Relaxed surfaces of Ag2CdSnTe4 (I-42m)

Miller indices refer to the conventional cell with roughly a = 6.5 Å, c = 13.1 Å. A slab's termination, or an adsorbate's site, needn't be the most stable one. Unless it was free, the lattice is the bulk crystal's, which may come from another functional.

A (001) slab (4 Ag, 2 Cd, 2 Sn and 8 Te atoms), relaxed in r2SCAN+rVV10:
16
Lattice="6.4143 0 0 0 6.4143 0 0 0 27.3471" pbc="T T F"
Ag 0 3.207 8.634
Te 1.778 1.298 8.743
Te 4.637 5.116 8.743
Cd 3.207 3.207 10.368
Sn 0 0 10.476
Te 4.91 1.682 12.115
Te 1.504 4.732 12.115
Ag 3.207 0 13.424
Ag 0 3.207 13.923
Te 1.703 1.525 15.232
Te 4.711 4.889 15.232
Sn 3.207 3.207 16.871
Cd 0 0 16.979
Te 4.985 1.909 18.604
Te 1.429 4.505 18.604
Ag 3.207 0 18.713

A (211) slab (8 Ag, 4 Cd, 4 Sn and 16 Te atoms), relaxed in r2SCAN+rVV10 with the first 12 atoms held:
32
Lattice="7.9044 0 0 0.0966 12.0315 0 0 0 25.2276" pbc="T T F"
Te 5.387 6.018 10.675
Cd 2.699 6.881 11.026
Te 3.937 1.714 11.33
Ag 1.35 2.586 11.726
Te 2.741 9.516 12.098
Sn 0.097 10.322 12.426
Te 1.334 5.126 12.801
Ag 6.651 6.026 13.126
Te 0.086 0.867 13.475
Cd 5.302 1.731 13.827
Te 6.636 8.595 14.131
Ag 4.049 9.467 14.527
Te 3.789 2.61 7.281
Te 3.089 11.97 7.686
Ag 2.062 4.479 8.195
Te 1.85 7.122 8.386
Cd 0.557 0.147 9.015
Te 7.923 2.87 9.247
Ag 7.364 7.486 9.511
Sn 5.237 3.412 9.648
Te 6.733 10.25 9.939
Ag 4.019 11.186 10.236
Te 5.278 4.388 14.841
Sn 2.601 5.18 15.277
Te 4.071 12.02 15.633
Ag 1.292 0.995 16.071
Cd 0.637 9.073 16.112
Te 2.998 7.68 16.438
Ag 7.022 3.451 16.64
Te 1.687 3.505 17.26
Sn 6.024 0.948 17.356
Te 0.265 11.155 17.876

A (102) slab (10 Ag, 5 Cd, 5 Sn and 20 Te atoms), relaxed in r2SCAN+rVV10:
40
Lattice="6.4143 0 0 0 18.2264 0 0 0 23.6193" pbc="T T F"
Te 1.622 2.42 6.657
Te 1.471 11.492 6.86
Te 1.734 6.996 7.28
Te 1.672 16.01 7.277
Cd 0.432 0.293 7.865
Ag 0.62 4.572 7.928
Ag 0.367 13.721 7.998
Sn 0.545 9.299 8.125
Ag 2.647 2.432 9.159
Ag 2.624 11.413 9.355
Te 4.536 0.22 9.509
Te 4.794 4.386 9.51
Te 4.559 13.544 9.542
Cd 3.338 6.775 9.638
Sn 3.213 15.993 9.552
Te 4.693 9.361 9.657
Ag 6.251 0.176 11.658
Te 1.566 2.334 11.724
Sn 6.346 4.598 11.81
Cd 6.293 13.712 11.81
Te 1.458 16.103 11.762
Te 1.566 6.863 11.896
Te 1.458 11.32 11.857
Ag 6.251 9.021 11.962
Cd 3.338 2.422 13.982
Te 4.693 18.063 13.962
Te 4.794 4.811 14.109
Te 4.536 8.977 14.11
Sn 3.213 11.43 14.067
Te 4.559 13.88 14.078
Ag 2.624 16.011 14.264
Ag 2.647 6.765 14.46
Sn 0.545 18.124 15.495
Ag 0.367 13.703 15.621
Ag 0.62 4.625 15.691
Cd 0.432 8.904 15.754
Te 1.734 2.201 16.34
Te 1.672 11.414 16.343
Te 1.471 15.932 16.759
Te 1.622 6.777 16.962

A (323) slab (14 Ag, 7 Cd, 7 Sn and 28 Te atoms), relaxed in r2SCAN+rVV10 with the first 22 atoms held:
56
Lattice="12.0319 0 0 -5.2562 13.459 0 0 0 25.7331" pbc="T T F"
Te 5.073 7.419 10.711
Cd 1.646 11.456 10.901
Te 0.805 8.747 11.118
Ag -2.66 12.888 11.312
Te -3.51 10.268 11.464
Sn 10.322 0.861 11.723
Te 4.282 11.659 11.954
Ag 6.016 2.293 12.134
Te -0.12 13.147 12.356
Cd 1.71 3.725 12.545
Te 0.868 1.015 12.763
Ag 9.436 5.157 12.957
Te 8.585 2.537 13.109
Sn 5.129 6.589 13.368
Te 4.345 3.928 13.599
Ag 0.823 8.021 13.779
Te -0.056 5.415 14.001
Cd -3.483 9.453 14.19
Te 7.707 6.743 14.407
Ag 4.243 10.885 14.601
Te 3.392 8.265 14.754
Sn -0.063 12.317 15.013
Te -2.483 9.569 7.471
Te 6.844 10.309 7.642
Sn 3.503 3.004 7.873
Ag -0.752 11.625 8.025
Te 1.913 11.547 8.118
Cd -4.951 12.948 8.518
Te 2.927 0.306 8.674
Ag 7.42 0.665 8.738
Te 10.207 1.307 8.954
Te 5.997 2.871 9.391
Ag -0.847 3.792 9.4
Te 1.764 4.304 9.778
Cd 6.855 5.405 9.972
Sn -1.812 8.619 10.084
Te 9.577 5.868 10.226
Ag 2.462 6.829 10.252
Ag 5.985 10.182 10.321
Te -0.858 9.615 15.249
Ag 1.017 0.235 15.481
Te 6.789 11.037 15.732
Cd 8.489 1.601 15.844
Te 2.45 12.326 16.168
Ag 4.212 3.158 16.294
Te 3.55 0.481 16.553
Sn -0.184 4.298 16.562
Te 11.15 1.664 16.919
Cd 3.696 6.665 17.027
Ag 7.418 5.826 17.059
Ag -1.89 8.076 17.223
Te 6.746 3.177 17.36
Sn 7.656 9.217 17.769
Te 2.279 4.466 17.882
Te -2.036 5.599 18.187
Te 5.764 7.413 18.712

A (323) slab (14 Ag, 7 Cd, 7 Sn and 28 Te atoms), relaxed in r2SCAN+rVV10 with the first 22 atoms held:
56
Lattice="12.0319 0 0 -5.2562 13.459 0 0 0 25.7331" pbc="T T F"
Te 5.073 7.419 10.711
Cd 1.646 11.456 10.901
Te 0.805 8.747 11.118
Ag -2.66 12.888 11.312
Te -3.51 10.268 11.464
Sn 10.322 0.861 11.723
Te 4.282 11.659 11.954
Ag 6.016 2.293 12.134
Te -0.12 13.147 12.356
Cd 1.71 3.725 12.545
Te 0.868 1.015 12.763
Ag 9.436 5.157 12.957
Te 8.585 2.537 13.109
Sn 5.129 6.589 13.368
Te 4.345 3.928 13.599
Ag 0.823 8.021 13.779
Te -0.056 5.415 14.001
Cd -3.483 9.453 14.19
Te 7.707 6.743 14.407
Ag 4.243 10.885 14.601
Te 3.392 8.265 14.754
Sn -0.063 12.317 15.013
Te -2.485 9.563 7.468
Te 6.838 10.277 7.638
Sn 3.484 2.994 7.882
Ag -0.765 11.634 8.028
Te 1.898 11.545 8.112
Cd -4.987 12.921 8.508
Te 2.888 0.297 8.671
Ag 7.387 0.661 8.746
Te 10.187 1.292 8.951
Te 5.978 2.876 9.396
Ag -0.859 3.772 9.394
Te 1.75 4.305 9.779
Cd 6.858 5.407 9.97
Sn -1.813 8.617 10.084
Te 9.581 5.865 10.224
Ag 2.462 6.826 10.25
Ag 5.988 10.182 10.322
Te -0.859 9.616 15.241
Ag 0.986 0.216 15.475
Te 6.781 11.015 15.737
Cd 8.478 1.622 15.856
Te 2.451 12.339 16.162
Ag 4.177 3.113 16.278
Te 3.518 0.441 16.537
Sn -0.176 4.321 16.574
Te 11.142 1.684 16.905
Cd 3.701 6.672 17.034
Ag 7.484 5.904 17.083
Ag -1.888 8.107 17.234
Te 6.732 3.254 17.286
Sn 7.659 9.237 17.814
Te 2.294 4.463 17.877
Te -1.988 5.643 18.222
Te 5.765 7.419 18.724

A (112) slab (6 Ag, 3 Cd, 3 Sn and 12 Te atoms), relaxed in r2SCAN+rVV10 with the first 8 atoms held:
24
Lattice="7.9044 0 0 0 9.0712 0 0 0 22.7856" pbc="T T F"
Sn 5.302 0 10.915
Ag 1.35 2.268 10.915
Cd 5.302 4.536 10.915
Ag 1.35 6.803 10.915
Te 2.657 0 11.784
Te 2.613 4.536 11.847
Te 6.667 2.23 11.871
Te 6.667 6.842 11.871
Sn 0.012 4.536 6.555
Ag 3.973 2.356 7.849
Ag 3.973 6.716 7.849
Cd 0.165 0 7.943
Te 5.277 0 8.089
Te 1.324 2.466 8.117
Te 5.499 4.536 8.084
Te 1.324 6.605 8.117
Cd 2.674 0 14.678
Ag 6.611 2.278 14.675
Sn 2.68 4.536 14.651
Ag 6.611 6.794 14.675
Te 7.89 0 15.482
Te 0.038 4.536 15.547
Te 4.004 2.323 15.692
Te 4.004 6.749 15.692

A (321) slab (12 Ag, 6 Cd, 6 Sn and 24 Te atoms), relaxed in r2SCAN+rVV10 with the first 20 atoms held:
48
Lattice="7.9044 0 0 2.7957 19.1189 0 0 0 26.4864" pbc="T T F"
Te 2.741 9.981 11.149
Sn 8.001 10.826 11.355
Te 3.937 2.151 11.532
Ag 1.35 3.071 11.796
Te 8.087 13.529 12.015
Cd 5.398 14.434 12.237
Te 1.334 5.741 12.487
Ag 6.651 6.679 12.677
Te 5.44 17.198 12.911
Sn 2.796 18.043 13.118
Te 6.636 9.368 13.294
Ag 4.049 10.288 13.558
Te 7.99 1.627 13.778
Cd 5.302 2.533 13.999
Te 4.033 12.958 14.25
Ag 9.35 13.896 14.44
Te 5.344 5.296 14.674
Sn 2.699 6.141 14.88
Te 9.335 16.585 15.057
Ag 6.748 17.505 15.321
Te 3.475 4.218 7.47
Te 2.284 6.87 7.745
Ag 1.003 4.792 8.804
Te 7.023 10.133 8.895
Ag 7.773 7.433 8.999
Te 7.597 2.593 9.413
Sn 5.195 3.853 9.726
Te 4.512 14.049 9.665
Ag 4.749 11.38 9.812
Te 5.487 6.54 10.276
Cd 2.736 7.261 10.56
Te 9.644 17.59 10.65
Ag 2.219 14.876 10.761
Ag 7.306 18.596 11.478
Cd 8.556 10.067 15.135
Te 3.018 8.787 15.756
Te 4.04 1.071 16.042
Sn 5.971 13.729 15.99
Ag 1.149 2.073 16.286
Te 8.264 12.436 16.661
Te 1.189 4.911 16.906
Cd 3.415 17.374 16.866
Ag 6.274 4.257 17.024
Te 5.777 15.956 17.513
Cd 3.315 3.334 17.757
Te 0.426 0.49 18.427
Sn 5.444 0.545 18.655
Te 5.45 3.366 19.438

A (321) slab (18 Ag, 9 Cd, 9 Sn and 36 Te atoms), relaxed in r2SCAN+rVV10 with the first 20 atoms held:
72
Lattice="7.9044 0 0 2.7957 19.1189 0 0 0 31.7737" pbc="T T F"
Te 7.99 1.627 13.778
Cd 5.302 2.533 13.999
Te 4.033 12.958 14.25
Ag 9.35 13.896 14.44
Te 5.344 5.296 14.674
Sn 2.699 6.141 14.88
Te 9.335 16.585 15.057
Ag 6.748 17.505 15.321
Te 2.785 8.844 15.54
Cd 8.001 9.75 15.761
Te 3.937 1.056 16.012
Ag 1.35 1.995 16.202
Te 8.043 12.514 16.436
Sn 5.398 13.358 16.643
Te 1.334 4.683 16.819
Ag 6.651 5.603 17.083
Te 5.484 16.061 17.303
Cd 2.796 16.967 17.524
Te 6.636 8.274 17.775
Ag 4.049 9.212 17.965
Te 3.261 4.19 7.591
Te 2.117 6.826 7.892
Ag 0.743 4.714 8.855
Te 7.111 10.096 8.882
Ag 7.593 7.358 9.082
Te 7.236 2.486 9.196
Te 4.211 13.983 9.52
Ag 4.851 11.377 9.654
Sn 4.933 3.812 9.853
Te 5.449 6.446 10.483
Cd 2.764 7.353 10.639
Ag 9.935 15.005 10.676
Te 9.478 17.702 10.653
Te 2.899 10.086 11.141
Sn 8.123 10.842 11.324
Ag 0.817 3.069 11.45
Ag 7.165 18.75 11.571
Te 3.576 2.232 11.708
Te 8.051 13.548 11.997
Cd 5.254 14.36 12.025
Te 1.382 5.686 12.46
Ag 6.811 6.758 12.86
Te 5.419 17.116 12.914
Sn 2.778 18.029 13.079
Te 6.713 9.445 13.315
Ag 4.1 10.288 13.601
Te 0.094 0.598 18.246
Sn 5.323 1.418 18.383
Te 3.987 11.95 18.591
Ag 9.162 12.844 18.974
Te 5.468 4.117 19.087
Cd 2.768 5.002 19.234
Te 9.278 15.573 19.587
Ag 6.513 16.336 19.899
Te 2.762 7.773 20.007
Sn 7.988 8.64 20.164
Te 4.012 0.023 20.411
Cd 5.968 12.601 20.439
Ag 1.189 0.787 20.796
Sn 3.75 16.437 20.918
Te 8.299 11.244 21.087
Te 1.487 3.536 21.264
Ag 6.545 4.517 21.6
Te 5.678 14.786 22.122
Cd 6.152 0.673 22.172
Te 6.524 7.351 22.185
Ag 3.71 6.733 22.344
Te 3.272 18.296 22.936
Cd 8.69 5.796 23.019
Te 5.776 2.928 23.7
Sn 2.893 2.971 23.883
Te 2.89 5.783 24.732

A (101) slab (12 Ag, 6 Cd, 6 Sn and 24 Te atoms), relaxed in r2SCAN+rVV10:
48
Lattice="6.4143 0 0 0 14.4489 0 0 0 31.6429" pbc="T T F"
Te 5.325 4.603 7.685
Te 1.842 12.241 8.045
Te 1.629 7.72 8.954
Cd 0.182 14.05 9.142
Ag 3.31 3.92 9.182
Te 4.321 1.054 9.44
Ag 0.613 10.171 9.428
Sn 6.337 5.783 9.911
Sn 3.346 12.975 10.285
Te 4.774 10.661 10.883
Te 1.437 3.661 11.017
Ag 2.808 8.64 11.215
Ag 6.295 1.377 11.418
Te 4.746 6.708 12.045
Te 1.499 13.737 12.276
Cd 3.245 4.518 13.021
Cd 6.351 11.469 13.1
Te 4.824 2.218 13.666
Te 1.617 9.295 13.658
Ag 6.36 7.118 14.21
Ag 3.103 0.203 14.39
Te 4.638 12.422 15.126
Te 1.594 5.181 15.256
Sn 6.396 2.993 15.842
Sn 3.189 10.138 15.801
Te 4.802 7.95 16.386
Te 1.431 0.709 16.517
Ag 6.31 12.927 17.253
Ag 3.153 6.013 17.433
Te 4.824 3.836 17.985
Te 1.617 10.913 17.977
Cd 3.144 1.662 18.543
Cd 0.037 8.612 18.622
Te 4.706 13.843 19.367
Te 1.539 6.422 19.598
Ag 3.088 11.754 20.225
Ag 6.015 4.491 20.428
Te 4.644 9.47 20.626
Te 1.567 2.47 20.76
Sn 0.139 0.156 21.358
Sn 3.13 7.348 21.732
Ag 3.821 2.959 22.215
Te 1.114 12.076 22.203
Ag 0.103 9.211 22.461
Cd 3.389 13.53 22.501
Te 4.836 5.411 22.689
Te 5.049 0.889 23.598
Te 2.118 8.528 23.958

A (101) slab (16 Ag, 8 Cd, 8 Sn and 32 Te atoms), relaxed in r2SCAN+rVV10:
64
Lattice="6.4143 0 0 0 14.4489 0 0 0 37.3906" pbc="T T F"
Te 5.338 4.623 7.675
Te 1.862 12.234 8.051
Te 1.626 7.727 8.954
Cd 0.186 14.047 9.111
Ag 3.326 3.918 9.162
Te 4.328 1.049 9.429
Ag 0.618 10.178 9.44
Sn 6.347 5.781 9.915
Sn 3.352 12.977 10.298
Te 4.788 10.67 10.904
Te 1.454 3.651 10.994
Ag 2.839 8.632 11.2
Ag 6.317 1.363 11.388
Te 4.748 6.694 12.053
Te 1.507 13.739 12.289
Cd 3.254 4.488 13.015
Cd 6.354 11.478 13.131
Te 4.853 2.196 13.639
Te 1.645 9.309 13.642
Ag 6.346 7.186 14.218
Ag 3.126 0.197 14.385
Te 1.555 5.183 15.205
Te 4.651 12.426 15.165
Sn 6.41 2.961 15.825
Sn 3.177 10.146 15.815
Te 4.822 7.989 16.425
Te 1.522 0.754 16.549
Ag 3.194 5.961 17.305
Ag 6.346 13.04 17.25
Te 4.787 3.771 17.936
Te 1.593 10.956 17.96
Cd 3.188 1.557 18.713
Cd 6.395 8.727 18.678
Te 4.8 13.777 19.431
Te 1.58 6.512 19.455
Ag 6.401 4.322 20.085
Ag 3.138 11.692 20.14
Te 4.729 9.53 20.841
Te 1.614 2.295 20.965
Sn 6.384 0.137 21.576
Sn 3.203 7.322 21.566
Te 4.762 5.1 22.185
Te 1.444 12.306 22.226
Ag 6.333 10.087 23.005
Ag 3.138 3.097 23.173
Te 4.852 0.975 23.749
Te 1.646 8.087 23.752
Cd 3.147 13.254 24.26
Cd 0.046 5.795 24.376
Te 4.714 10.993 25.102
Te 1.54 3.589 25.338
Ag 3.11 8.92 26.002
Ag 6.046 1.652 26.191
Te 4.661 6.633 26.396
Te 1.581 14.062 26.486
Sn 0.145 11.755 27.093
Sn 3.139 4.502 27.475
Ag 3.825 0.105 27.951
Te 1.121 9.234 27.962
Ag 0.119 6.365 28.228
Cd 3.394 10.686 28.28
Te 4.833 2.556 28.437
Te 5.069 12.498 29.34
Te 2.131 5.66 29.715

A (312) slab (12 Ag, 6 Cd, 6 Sn and 24 Te atoms), relaxed in r2SCAN+rVV10 with the first 16 atoms held:
48
Lattice="7.9044 0 0 -2.506 17.4087 0 0 0 24.609" pbc="T T F"
Te 3.937 3.516 11.136
Te 5.344 7.962 11.149
Te -1.268 12.26 11.071
Te 0.182 16.613 11.116
Cd 0 0 11.602
Ag 1.35 4.352 11.602
Sn 2.699 8.704 11.602
Ag 4.049 13.056 11.602
Te 1.334 6.726 13.007
Te 0.042 2.428 13.085
Te 2.785 11.079 13.052
Te 4.033 15.391 13.072
Sn 5.302 3.17 13.538
Ag 6.651 7.523 13.538
Cd 0.097 11.875 13.538
Ag 1.446 16.227 13.538
Te 3.832 4.963 7.093
Te 5.725 11.168 7.174
Te -1.342 13.845 7.179
Te 2.811 2.379 7.365
Sn -0.122 2.767 7.384
Ag 4.754 15.502 8.269
Ag 2.048 6.482 8.417
Cd 3.318 11.15 8.575
Te 6.728 0.571 9.117
Te 1.484 9.094 9.1
Te 2.732 13.791 9.202
Te -0.043 4.91 9.28
Ag 4.006 1.186 9.613
Cd 5.135 5.547 9.568
Ag -1.316 9.912 9.576
Sn 0.033 14.215 9.696
Te 3.702 1.302 14.891
Te 5.213 5.587 14.903
Te -1.32 9.905 14.983
Te 0.199 14.287 15.064
Sn 5.383 14.777 15.482
Ag 3.927 10.53 15.569
Ag 0.814 2.192 15.74
Cd 2.471 6.2 15.665
Cd 6.079 0.559 15.867
Ag 1.918 12.427 16.005
Ag -0.568 5.274 16.445
Sn -0.202 8.156 16.916
Te 2.545 8.677 17.073
Te 4.312 12.9 17.147
Te -2.14 17.084 17.074
Te 1.61 4.194 17.402

A (213) slab (10 Ag, 5 Cd, 5 Sn and 20 Te atoms), relaxed in r2SCAN+rVV10 with the first 16 atoms held:
40
Lattice="7.9044 0 0 2.6026 14.1048 0 0 0 26.0497" pbc="T T F"
Cd 5.302 12.148 10.783
Te 6.667 9.672 11.099
Ag 6.651 0.231 11.381
Te 2.613 11.903 11.683
Sn 2.699 2.419 11.978
Te 4.064 0.016 12.313
Ag 6.651 4.607 12.575
Te 7.959 2.19 12.817
Cd 2.699 6.794 13.172
Te 4.064 4.318 13.488
Ag 6.651 8.982 13.77
Te 7.915 6.549 14.072
Sn 2.699 11.17 14.367
Te 4.064 8.767 14.702
Ag 6.651 13.358 14.964
Te 7.959 10.941 15.206
Te 2.289 11.021 7.528
Te 4.915 12.146 7.927
Te 6.901 0.961 8.598
Sn 8.099 12.603 8.563
Ag 1.728 0.54 8.663
Sn 5.261 8.066 9.109
Te 2.722 3.018 9.245
Cd 5.523 3.228 9.41
Ag 1.511 5.446 9.713
Te 6.704 5.618 9.938
Ag 9.162 10.092 9.982
Te 2.739 7.713 10.495
Cd 7.792 1.427 15.593
Te 4.056 12.944 15.989
Ag 4.083 3.358 16.099
Te 5.309 1.019 16.714
Sn 8.106 5.48 16.661
Te 1.517 3.107 17.145
Ag 4.192 7.553 17.239
Ag 4.58 10.637 17.326
Cd 7.821 9.237 17.425
Te 5.493 5.17 17.631
Te 1.626 7.216 18.267
Te 5.645 8.983 19.094

A (213) slab (10 Ag, 5 Cd, 5 Sn and 20 Te atoms), relaxed in r2SCAN+rVV10 with the first 16 atoms held:
40
Lattice="7.9044 0 0 2.6026 14.1048 0 0 0 26.0497" pbc="T T F"
Cd 5.302 12.148 10.783
Te 6.667 9.672 11.099
Ag 6.651 0.231 11.381
Te 2.613 11.903 11.683
Sn 2.699 2.419 11.978
Te 4.064 0.016 12.313
Ag 6.651 4.607 12.575
Te 7.959 2.19 12.817
Cd 2.699 6.794 13.172
Te 4.064 4.318 13.488
Ag 6.651 8.982 13.77
Te 7.915 6.549 14.072
Sn 2.699 11.17 14.367
Te 4.064 8.767 14.702
Ag 6.651 13.358 14.964
Te 7.959 10.941 15.206
Te 2.297 11.023 7.528
Te 4.926 12.147 7.927
Te 6.906 0.96 8.599
Sn 8.105 12.601 8.556
Ag 1.735 0.54 8.659
Sn 5.261 8.069 9.108
Te 2.723 3.02 9.241
Cd 5.525 3.226 9.413
Ag 1.508 5.446 9.707
Te 6.7 5.621 9.941
Ag 9.163 10.093 9.982
Te 2.737 7.712 10.489
Cd 7.769 1.473 15.605
Te 4.039 13.007 15.941
Ag 4.082 3.406 16.127
Te 5.283 1.036 16.698
Sn 8.08 5.531 16.684
Te 1.502 3.157 17.149
Ag 4.195 7.688 17.293
Ag 4.587 10.822 17.412
Cd 7.782 9.295 17.48
Te 5.466 5.258 17.631
Te 1.612 7.276 18.276
Te 5.613 9.14 19.157

A (215) slab (12 Ag, 6 Cd, 6 Sn and 24 Te atoms), relaxed in r2SCAN+rVV10 with the first 18 atoms held:
48
Lattice="12.0319 0 0 -3.483 11.5167 0 0 0 25.7204" pbc="T T F"
Te 8.64 6.938 10.832
Sn 1.773 2.256 11.044
Te -0.805 3.292 11.224
Ag 0.887 10.059 11.525
Te -1.653 11.097 11.809
Cd 3.483 6.346 12.005
Te 0.848 7.394 12.234
Ag 6.079 2.632 12.486
Te 3.51 3.601 12.754
Sn 5.193 10.435 12.966
Te 2.615 11.471 13.146
Ag 7.789 6.722 13.447
Te 5.249 7.759 13.731
Cd 10.386 3.008 13.927
Te 7.75 4.056 14.156
Ag -2.533 10.812 14.408
Te 10.413 0.263 14.676
Sn 0.063 7.098 14.889
Te -2.66 9.902 7.366
Te -0.122 6.121 7.682
Sn -0.362 8.76 8.049
Te 2.234 2.321 8.309
Ag 2.223 5.054 8.469
Sn 7.172 5.78 8.624
Te 1.761 10.341 8.785
Cd 4.828 1.669 8.932
Te 4.41 6.367 9.349
Ag 4.001 8.987 9.43
Te 6.966 3.099 9.837
Cd 8.648 9.639 10.095
Ag 9.269 1.78 10.181
Te 5.982 10.63 10.284
Ag -0.787 6.019 10.407
Te 9.491 8.151 15.107
Ag 2.871 2.713 15.266
Te 0.311 4.357 15.504
Cd 1.581 11.057 15.836
Te 2.463 0.379 16.433
Ag 4.333 7.36 16.36
Sn 6.706 3.539 16.721
Te 1.715 8.322 16.691
Te 4.174 4.623 16.799
Ag 5.346 11.024 16.763
Ag 10.328 4.567 17.165
Cd 7.796 7.386 17.252
Te 6.72 0.948 17.689
Te 5.704 8.793 18.246
Te 8.187 4.95 18.619

A (101) slab (12 Ag, 6 Cd, 6 Sn and 24 Te atoms), relaxed in r2SCAN+rVV10 with the first 26 atoms held:
48
Lattice="7.9044 0 0 -2.6992 11.7252 0 0 0 31.6429" pbc="T T F"
Ag 3.952 5.263 11.511
Ag -1.35 11.126 11.511
Te 1.365 4.628 12.226
Te 3.968 10.491 12.226
Cd 5.302 1.155 12.948
Cd 0 7.018 12.948
Te 2.613 0.565 13.669
Te 5.216 6.427 13.669
Ag 1.35 2.91 14.385
Ag 3.952 8.772 14.385
Te 6.667 2.333 15.149
Te 1.365 8.196 15.149
Sn 5.302 4.664 15.821
Sn 0 10.527 15.821
Te 2.657 4.113 16.494
Te 5.26 9.976 16.494
Ag 6.651 0.556 17.258
Ag 1.35 6.419 17.258
Te -1.238 5.783 17.974
Te 1.365 11.646 17.974
Cd 2.699 2.311 18.695
Cd 5.302 8.173 18.695
Te 0.011 1.72 19.416
Te 2.613 7.583 19.416
Ag 6.651 4.065 20.132
Ag 1.35 9.928 20.132
Te -0.048 5.063 7.719
Te 2.613 10.55 7.846
Ag 4.603 1.034 9.171
Te 3.779 6.766 9.209
Ag -1.443 6.86 9.173
Cd 4.688 11.607 9.253
Te 1.738 1.369 9.419
Sn 0.139 3.643 9.955
Sn 2.552 8.986 10.195
Te -0.178 8.737 10.722
Te 5.414 2.971 10.802
Te 4.042 3.477 20.854
Te -1.302 9.379 20.876
Sn 2.434 5.658 21.476
Sn 0.08 0.049 21.651
Te 2.5 11.589 22.152
Ag 6.152 7.124 22.322
Te -0.036 5.039 22.436
Cd 3.003 8.987 22.535
Ag 2.946 1.81 22.606
Te 3.79 6.701 23.693
Te 1.095 0.678 24.059

A (111) slab (10 Ag, 5 Cd, 5 Sn and 20 Te atoms), relaxed in r2SCAN+rVV10 with the first 16 atoms held:
40
Lattice="9.0712 0 0 -4.5356 13.7186 0 0 0 24.5823" pbc="T T F"
Sn 0 6.11 10.41
Cd 4.536 6.11 10.41
Te -2.23 7.683 10.961
Te 2.23 7.683 10.961
Ag 2.268 2.305 11.481
Ag 6.803 2.305 11.481
Te 0 3.799 11.964
Te 4.536 3.774 12.036
Cd 0 12.219 12.551
Sn 4.536 12.219 12.551
Te 2.23 0.073 13.102
Te 6.842 0.073 13.102
Ag -2.268 8.414 13.621
Ag 2.268 8.414 13.621
Te 4.536 9.909 14.104
Te 0 9.884 14.176
Te 4.536 5.846 7.639
Te 0 5.576 7.725
Sn 0 13.675 7.671
Ag 2.392 4.274 7.998
Ag 6.68 4.274 7.998
Te 2.446 1.664 8.758
Te 6.625 1.664 8.758
Cd 0 0.441 8.963
Te 4.536 11.467 9.832
Te 0 11.697 9.773
Ag -2.16 10.135 9.905
Ag 2.16 10.135 9.905
Cd 0 4.603 14.746
Sn 4.536 4.712 14.681
Te 2.308 6.224 15.357
Te 6.763 6.224 15.357
Ag 2.208 1.144 15.673
Ag 6.863 1.144 15.673
Te 4.536 2.478 16.31
Cd 4.536 11.644 16.286
Te 0 2.443 16.559
Sn 0 11.214 16.592
Te -2.189 12.613 17.463
Te 2.189 12.613 17.463
